Relaxed structures: amorphous Al53Y47 oxynitride with 39% N

A learned potential made each cell by melting and quenching, and DFT then relaxed it at 0 K.

A cell of the glass, with its volume free (Al23N21O33Y20), relaxed in r2SCAN+rVV10:
97
Lattice="10.7971 0 0 0 10.7971 0 0 0 10.7971" pbc="T T T"
O 2.279 9.875 0.078
O 5.375 10.383 0.234
Y 3.54 0.809 0.621
Al 2.021 8.205 0.648
Al 3.787 4.099 0.676
N 5.009 2.635 0.809
Al 10.423 6.875 1.046
O 1.086 5.879 1.206
Y 5.207 8.397 1.24
Y 0.056 10.754 1.217
N 0.334 8.52 1.344
N 7.56 8.815 1.319
O 9.068 1.295 1.4
Al 0.784 4.158 1.413
Y 7.129 0.227 1.633
Y 7.414 5.115 1.668
O 3.233 7.583 1.773
N 2.482 3.635 1.902
O 4.886 4.978 1.931
O 1.83 0.912 2.12
N 9.293 6.309 2.338
Al 5.412 3.283 2.511
Al 8.132 7.775 2.72
Y 2.921 5.749 3.029
N 4.454 10.301 3.035
Al 1.612 2.523 3.071
N 7.277 3.47 3.094
N 0.018 3.648 3.077
O 6.757 6.698 3.138
Al 2.7 0.123 3.541
Y 9.137 2.07 3.537
Al 10.251 5.382 3.631
Y 0.357 8.467 3.576
N 10.221 10.526 3.694
O 7.503 0.235 3.853
N 4.93 2.718 4.133
O 0.908 6.338 4.234
Al 4.018 8.904 4.357
N 8.594 8.046 4.537
N 2.214 9.383 4.453
N 2.143 1.643 4.563
O 3.98 7.102 4.613
Al 8.702 9.906 4.587
Al 7.602 6.313 4.731
Y 5.586 0.601 4.831
Al 6.47 3.553 4.858
O 9.195 5.393 5.097
Al 3.43 2.832 5.187
N 3.115 4.641 5.581
Y 0.628 0.188 5.68
O 9.977 2.099 5.673
N 6.361 5.27 5.67
O 5.148 9.386 5.661
Al 4.59 5.825 5.812
N 7.019 2.284 6.164
Y 2.116 7.156 6.162
O 9.045 10.039 6.315
Y 0.035 4.133 6.401
N 4.022 1.981 6.703
O 0.733 8.782 6.673
Y 9.627 7.664 6.768
Al 8.706 2.24 6.917
O 0.491 6.125 7.313
Al 5.696 2.074 7.402
N 4.059 6.544 7.507
O 1.535 0.66 7.673
Y 5.284 8.64 7.723
Al 3.462 0.661 7.903
N 9.183 3.769 7.857
Y 3.472 3.979 7.939
Y 7.337 4.889 7.916
O 7.881 6.942 7.916
O 3.383 9.665 8.035
Al 8.685 10.23 8.018
O 8.924 1.116 8.238
O 1.3 3.464 8.16
O 5.297 0.629 8.337
O 5.686 3.373 8.617
N 7.161 9.565 8.72
O 9.817 9.069 8.773
Y 1.275 9.479 8.817
Al 1.326 1.88 8.965
O 3.033 1.69 9.431
Al 3.751 6.621 9.391
Y 0.802 5.429 9.475
Al 6.306 0.038 9.594
O 2.12 7.462 9.758
Y 8.159 7.974 9.889
O 0.25 1.02 10.041
Y 9.212 2.456 10.021
N 3.275 4.949 9.96
O 5.155 7.539 10.017
O 9.835 6.571 10.233
O 7.14 1.427 10.292
Al 6.196 2.94 10.287
O 7.47 4.16 10.441
O 0.057 3.728 10.709

A cell of the glass, with its volume free (Al23N21O33Y20), relaxed in r2SCAN+rVV10:
97
Lattice="10.7759 0 0 0 10.7759 0 0 0 10.7759" pbc="T T T"
Y 1.716 2.099 0.067
N 3.185 5.195 0.45
O 10.533 7.227 0.459
O 7.155 8.946 0.453
N 10.647 3.358 0.928
Al 3.613 9.566 0.911
N 3.199 0.6 1.08
Y 1.063 5.172 1.124
O 5.768 4.381 1.152
N 2.555 8.139 1.212
Al 5.041 0.725 1.345
Al 8.208 10.136 1.264
Y 0.604 9.418 1.445
N 7.873 6.268 1.796
O 0.718 0.78 2.002
O 2.294 3.016 2.054
N 5.097 9.719 2.054
Al 7.1 4.715 2.224
Y 5.955 7.582 2.303
O 9.266 9.23 2.33
O 7.793 0.594 2.484
Y 4.02 4.22 2.484
Al 2.329 1.321 2.565
O 5.279 1.899 2.633
O 8.042 3.294 2.589
Y 9.987 2.225 2.654
Y 9.613 7.117 2.846
Al 6.948 2.035 3.099
O 0.862 6.05 3.124
O 4.36 6.359 3.445
O 0.938 9.032 3.61
Y 2.511 7.559 3.741
O 6.226 4.547 3.872
O 7.28 8.041 4.014
Y 4.655 10.649 4.052
N 2.788 1.054 4.261
O 2.869 4.116 4.548
Y 8.229 10.173 4.55
O 10.093 3.238 4.614
O 9.309 6.074 4.699
O 7.206 1.901 4.81
Y 0.674 5.007 5.097
O 3.548 9.189 5.149
O 10.065 0.389 5.155
Y 8.047 4.084 5.189
Y 1.401 10.351 5.271
Al 3.002 2.517 5.368
Y 4.673 5.178 5.42
Al 8.014 7.146 5.362
O 6.157 10.575 5.65
O 1.859 6.805 5.797
O 8.661 8.623 6.076
N 4.618 2.816 6.274
Al 6.157 1.684 6.399
O 1.559 2.045 6.408
N 7.384 5.876 6.504
Y 9.936 2.033 6.627
O 4.399 7.009 6.959
Y 4.914 9.361 7.042
N 10.205 4.437 7.155
N 7.614 2.479 7.363
Al 2.685 6.578 7.36
N 2.635 4.712 7.491
O 2.169 10.328 7.566
Al 8.969 5.731 7.74
Al 8.622 8.753 7.82
O 5.468 0.634 7.921
Al 1.852 1.304 7.974
Al 3.933 3.424 7.996
Al 0.979 4.465 8.09
O 9.257 10.415 8.119
Y 6.08 6.386 8.243
N 9.636 7.369 8.489
N 6.8 8.673 8.459
Al 6.997 3.612 8.812
N 0.24 1.776 8.874
N 5.282 4.284 8.91
N 3.178 1.996 9.012
N 2.135 7.442 8.989
Al 2.309 9.288 9.045
Y 7.434 0.703 9.057
N 7.992 5.172 9.221
Al 10.341 0.125 9.428
Al 4.427 0.707 9.387
Al 0.351 7.025 9.483
O 0.501 5.201 9.618
N 4.066 9.622 9.678
Y 9.572 3.503 9.877
Al 5.771 8.728 10.033
O 0.958 9.977 9.987
O 7.683 2.554 10.082
N 5.195 6.986 10.451
Y 8.306 7.002 10.53
O 5.766 0.805 10.559
Al 4.909 5.053 10.558
Al 3.239 7.001 10.671
O 9.18 0.065 10.759

A cell of the glass, with its volume free (Al23N22O33Y21), relaxed in r2SCAN+rVV10:
99
Lattice="10.9822 0 0 0 10.9822 0 0 0 10.9822" pbc="T T T"
Y 1.776 0.545 0.15
O 9.052 8.323 0.089
Y 7.783 1.307 0.153
N 0.367 2.359 0.504
N 6.885 4.867 0.496
Al 9.815 3.412 0.608
Y 4.804 8.746 0.611
Al 7.813 9.526 0.678
O 3.248 1.966 0.797
Al 10.298 9.425 0.902
O 5.94 1.959 1.218
N 9.079 10.766 1.162
O 9.906 5.104 1.366
O 4.77 6.659 1.404
Y 7.803 6.79 1.379
O 2.338 8.35 1.425
Al 6.625 3.502 1.686
O 2.046 4.887 1.839
Y 0.611 6.557 1.813
N 8.524 2.897 1.907
O 4.792 10.589 1.887
Al 4.414 1.349 1.985
N 7.046 8.833 2.193
O 1.305 10.938 2.187
N 10.737 8.626 2.491
Y 3.939 5.315 2.81
Al 1.513 9.277 2.79
Al 9.272 4.354 2.949
Y 0.848 1.852 3.045
Al 6.052 10.156 3.105
N 5.654 3.906 3.192
O 8.157 5.744 3.369
Y 9.116 10.011 3.369
O 7.219 0.501 3.549
Al 8.396 1.828 3.465
N 3.58 1.421 3.705
O 10.888 4.013 3.823
O 0.729 6.598 4.09
N 9.952 1.101 4.171
Al 6.937 4.699 4.204
O 8.223 3.435 4.35
O 4.63 6.755 4.257
N 2.428 9.27 4.381
Al 1.242 5.051 4.662
Al 3.998 8.319 4.673
N 5.181 9.706 4.661
Al 3.557 10.823 4.734
Y 4.558 2.83 5.04
N 3.004 4.546 4.987
O 8.9 9.225 5.494
Y 10.064 7.145 5.584
O 5.983 4.905 5.679
Al 4.259 5.862 5.791
Y 9.874 3.565 5.876
Y 6.754 8.967 6.227
O 0.518 5.071 6.325
O 8.744 5.497 6.348
Y 9.643 0.469 6.378
O 3.673 7.611 6.374
N 3.107 0.127 6.54
Y 1.901 8.931 6.655
O 8.426 2.287 6.841
N 0.475 2.198 6.85
Al 7.09 5.439 7.015
Al 1.6 0.819 7.268
Y 2.124 3.83 7.261
O 0.429 10.464 7.328
N 6.424 7.085 7.377
O 4.236 2.717 7.531
O 3.987 5.293 7.455
N 0.08 7.728 7.45
O 6.028 10.404 7.605
Y 4.371 0.607 8.354
Al 7.701 2.539 8.401
N 6.762 4.196 8.363
O 8.038 8.981 8.424
Al 4.91 4.104 8.494
Y 4.41 7.216 8.572
N 9.064 0.46 8.796
Y 10.795 5.998 8.802
Y 10.132 9.361 8.836
Al 7.314 10.655 8.832
O 2.029 1.202 8.997
Al 7.359 7.451 8.952
O 6.53 1.432 9.114
Y 10.722 2.119 9.14
O 0.999 4.153 9.106
O 8.609 6.186 9.345
N 3.337 8.939 9.693
N 8.9 3.244 9.912
Al 7.75 4.698 9.869
N 4.148 4.822 10.019
N 6.085 7.346 10.241
O 0.924 6.868 10.503
O 6.723 10.261 10.52
Al 1.894 8.352 10.644
O 0.556 9.617 10.609
Y 2.312 3.851 10.954
Al 5.364 5.773 10.978

A cell of the glass, with its volume free (Al23N21O33Y20), relaxed in r2SCAN+rVV10:
97
Lattice="10.7887 0 0 0 10.7887 0 0 0 10.7887" pbc="T T T"
Y 7.01 10.528 0.025
O 3.301 5.284 0.233
Al 2.204 8.911 0.204
O 5.615 3.817 0.292
N 2.285 2.218 0.448
Al 0.793 3.339 0.424
O 4.742 0.504 0.48
Y 10.061 9.134 0.525
N 1.025 7.55 0.768
N 10.389 1.892 0.903
Al 1.195 0.817 0.978
N 7.347 1.877 1.189
N 5.83 8.865 1.346
N 8.093 6.157 1.508
O 3.043 9.366 1.669
Y 3.509 3.646 1.752
Y 10.395 5.788 1.77
O 8.616 10.196 1.792
Al 8.859 1.205 1.861
Al 4.607 10.226 1.867
O 1.197 4.166 1.992
Y 7.442 4.052 2.082
O 0.718 0.235 2.615
Y 2.616 7.407 2.651
Y 7.524 8.113 2.659
O 9.88 8.154 2.858
O 9.409 4.041 3.05
O 3.827 5.592 3.101
Y 0.331 2.505 3.328
N 4.83 0.113 3.56
O 9.049 1.361 3.648
O 2.752 2.672 3.617
O 0.952 6.274 3.659
O 6.208 4.163 3.804
Y 9.999 10.155 4.061
Al 3.499 1.173 4.289
Al 5.181 5.521 4.326
Al 10.469 7.288 4.305
O 6.201 7.115 4.421
Y 6.679 1.135 4.529
O 3.078 8.454 4.515
O 7.786 9.452 4.499
Y 2.253 4.707 4.673
O 9.029 6.382 4.737
Y 5.099 9.095 5.076
O 0.376 3.528 5.289
Y 8.919 4.183 5.333
N 2.249 0.409 5.468
N 0.315 8.464 5.487
Al 1.96 9.393 5.527
O 4.599 1.857 5.603
Al 7.61 6.833 5.619
N 4.147 5.094 5.747
O 7.518 2.613 5.972
Al 7.958 9.615 6.295
O 6.965 5.391 6.352
N 6.511 10.682 6.521
O 9.391 10.667 6.487
Y 5.59 3.58 6.701
Al 3.231 1.341 6.775
N 7.856 7.957 7.042
O 4.547 8.294 7.017
Al 0.869 7.486 7.059
O 1.915 8.952 7.345
O 9.582 4.453 7.389
Al 3.322 4.911 7.389
N 1.694 5.841 7.403
Y 0.758 3.541 7.522
N 2.965 3.009 7.562
Y 8.116 1.463 7.737
Y 5.867 6.837 7.88
N 3.742 0.129 8.096
Al 5.591 10.728 8.1
Al 3.465 9.092 8.183
Y 0.077 10.413 8.164
O 10.556 7.919 8.448
N 4.8 4.969 8.461
O 10.764 1.781 8.552
Al 8.826 7.653 8.561
N 6.152 1.489 9.008
Al 9.256 4.554 9.124
O 8.231 6.026 9.162
O 5.869 9.297 9.212
N 8.383 3.036 9.533
N 9.089 10.779 9.592
Y 3.866 1.734 9.675
Y 1.729 6.247 9.813
N 3.359 8.195 9.788
Al 9.641 1.729 10.009
N 0.068 4.664 10.153
Al 4.848 5.17 10.214
O 8.334 8.237 10.232
O 5.835 6.703 10.283
Al 6.818 2.601 10.351
Al 5.055 8.356 10.529
O 1.13 10.267 10.543
Al 7.586 6.69 10.698

A cell of the glass, with its volume free (Al23N21O33Y20), relaxed in r2SCAN+rVV10:
97
Lattice="10.8866 0 0 0 10.8866 0 0 0 10.8866" pbc="T T T"
Al 2.353 3.102 0.05
Y 7.031 6.248 0.006
Y 9.944 0.223 0.074
N 9.488 2.318 0.117
Al 3.425 6.14 0.415
Y 4.631 8.697 0.528
N 6.432 4.057 0.577
N 10.299 5.398 0.593
Al 1.903 0.206 0.723
N 3.102 1.557 0.706
O 5.796 0.534 0.813
Al 7.184 10.275 0.784
O 5.065 6.609 0.883
O 2.495 9.464 0.908
Al 10.112 7.195 0.979
O 8.442 7.68 1.082
O 1.353 3.508 1.46
Al 0.897 5.224 1.713
O 0.494 0.379 1.791
O 6.405 9.125 1.802
O 8.415 0.046 1.855
N 2.383 6.263 1.937
Y 9.869 3.204 2.109
Y 5.999 3.782 2.708
O 10.623 7.613 2.699
O 7.912 2.893 3.024
O 4.18 8.737 2.988
Y 2.63 2.223 3.103
Y 2.024 8.514 3.077
Y 8.372 8.778 3.069
Y 5.006 10.707 3.11
O 10.784 4.966 3.227
O 4.836 2.054 3.331
Al 3.183 5.641 3.5
Al 0.402 0.432 3.581
O 4.97 5.449 3.728
N 2.242 0.023 3.956
Y 8.09 0.994 4.036
N 0.099 2.256 3.985
Al 10.148 6.481 4.12
O 9.804 10.403 4.107
N 2.582 4.114 4.295
N 6.673 10.078 4.486
Y 5.237 7.535 4.606
Al 0.788 4.105 4.679
O 3.063 7.016 4.659
N 8.593 7.27 4.774
O 1.063 8.756 5.202
N 0.164 5.747 5.553
Al 1.882 10.297 5.72
Al 10.54 1.895 5.763
O 8.772 1.919 5.915
Y 4.296 4.283 5.963
Y 10.021 9.421 6.216
O 5.861 6.15 6.285
Al 6.53 9.867 6.296
N 0.424 0.409 6.432
O 0.527 3.267 6.492
Y 1.71 7.013 6.492
O 6.236 3.142 6.677
Y 7.939 6.325 6.768
O 5.168 8.723 6.773
O 3.614 2.359 7.032
Al 10.635 4.798 7.032
Al 7.952 2.973 7.12
N 5.866 0.311 7.438
N 3.206 5.514 7.435
N 8.016 9.508 7.381
N 2.712 10.072 7.374
N 8.927 4.451 7.544
Al 5.241 2.023 7.663
Al 4.445 10.098 7.844
Y 1.833 1.397 7.915
O 0.293 8.315 7.869
Y 4.834 6.842 8.21
Al 7.524 0.216 8.323
O 8.01 1.888 8.525
N 0.539 5.625 8.522
Al 2.226 4.83 8.812
O 8.72 7.178 8.933
Al 10.513 7.153 9.046
O 5.994 5.311 9.109
Al 7.789 8.717 9.088
O 1.43 3.154 9.364
Y 1.876 9.088 9.427
N 5.202 2.305 9.483
Y 10.137 3.996 9.724
O 6.236 8.074 9.659
O 4.174 10.301 9.664
O 1.101 0.202 9.973
O 3.275 7.416 9.973
N 7.931 10.356 10.007
Al 5.15 4.063 10.062
N 3.35 4.568 10.374
Al 4.498 0.991 10.531
O 0.03 8.085 10.531
Y 7.275 2.17 10.715

A cell of the glass, with its volume free (Al22N21O33Y21), relaxed in r2SCAN+rVV10:
97
Lattice="10.9094 0 0 0 10.9094 0 0 0 10.9094" pbc="T T T"
O 4.089 0.765 0.333
O 7.486 4.909 0.447
O 1.114 2.116 0.499
Al 1.678 3.816 0.531
O 1.166 9.543 0.682
O 5.06 6.184 0.775
O 3.241 4.45 0.97
Y 9.926 8.627 0.97
Y 6.974 6.918 1.422
O 7.423 9.195 1.439
O 9.691 2.001 1.466
Y 5.331 3.967 1.477
Y 9.422 4.63 1.559
O 0.703 4.827 1.624
Y 3.061 6.653 1.674
N 9.163 6.849 2.014
Al 3.924 0.706 2.059
Al 0.521 1.506 2.171
O 6.828 2.57 2.204
Al 1.294 9.768 2.488
N 2.182 0.437 2.613
Al 8.368 1.883 2.617
O 10.582 10.632 2.615
O 4.216 2.341 2.81
Al 6.854 9.918 2.987
N 5.149 10.658 3.039
O 6.38 5.686 3.165
N 1.11 8.04 3.157
Al 0.89 4.688 3.43
Al 10.294 7.27 3.428
N 7.914 0.371 3.544
N 0.718 2.828 3.595
O 8.946 3.314 3.589
N 4.027 7.707 3.554
O 2.417 5.506 3.657
Y 5.905 1.732 4.061
Al 9.544 10.579 4.113
Al 4.695 9.314 4.194
N 10.427 5.647 4.322
Al 5.523 6.848 4.261
Al 2.415 7.18 4.309
O 9.404 8.735 4.307
Y 2.533 1.829 4.369
N 6.519 8.537 4.356
Y 7.995 5.115 4.619
Al 10.197 2.716 4.822
N 9.88 0.931 5.37
Al 8.048 8.447 5.472
O 4.382 2.472 5.628
O 4.229 9.986 5.766
N 5.503 5.915 5.857
N 7.52 3.393 5.986
N 2.383 7.221 6.135
N 1.844 0.701 6.239
Y 0.038 6.883 6.234
N 8.273 6.834 6.402
O 0.05 8.968 6.576
Al 0.189 1.261 6.728
N 10.644 3.118 6.657
O 7.952 9.79 6.749
Al 3.958 6.534 6.803
Y 8.185 1.439 6.919
Y 5.564 3.834 6.905
Y 2.164 9.42 6.934
Y 3.646 1.215 7.345
Al 6.589 6.627 7.259
Y 5.756 9.739 7.298
O 6.03 1.093 7.627
Y 9.06 4.558 7.616
O 3.604 4.965 7.655
Y 1.553 4.018 7.751
N 0 5.706 8.022
N 5.081 7.591 7.991
Y 9.798 9.506 8.203
O 10.102 0.795 8.27
O 6.92 5.301 8.414
N 3.739 10.286 8.624
O 2.31 2.149 8.766
O 8.064 2.957 8.952
O 1.035 9.523 9.017
Al 4.381 8.677 9.455
Al 7.013 4.192 9.804
Y 3.97 5.411 9.829
Al 0.16 5.64 9.801
Y 5.729 1.247 9.896
O 1.712 4.727 9.899
O 5.959 9.508 9.853
N 5.371 3.477 10.043
O 8.796 8.914 10.075
Y 2.22 0.41 10.16
Y 9.608 2.001 10.165
O 10.004 4.282 10.308
Al 1.515 8.364 10.26
N 3.159 7.648 10.381
O 7.785 0.62 10.501
O 0.229 7.198 10.606
Al 7.433 9.823 10.687
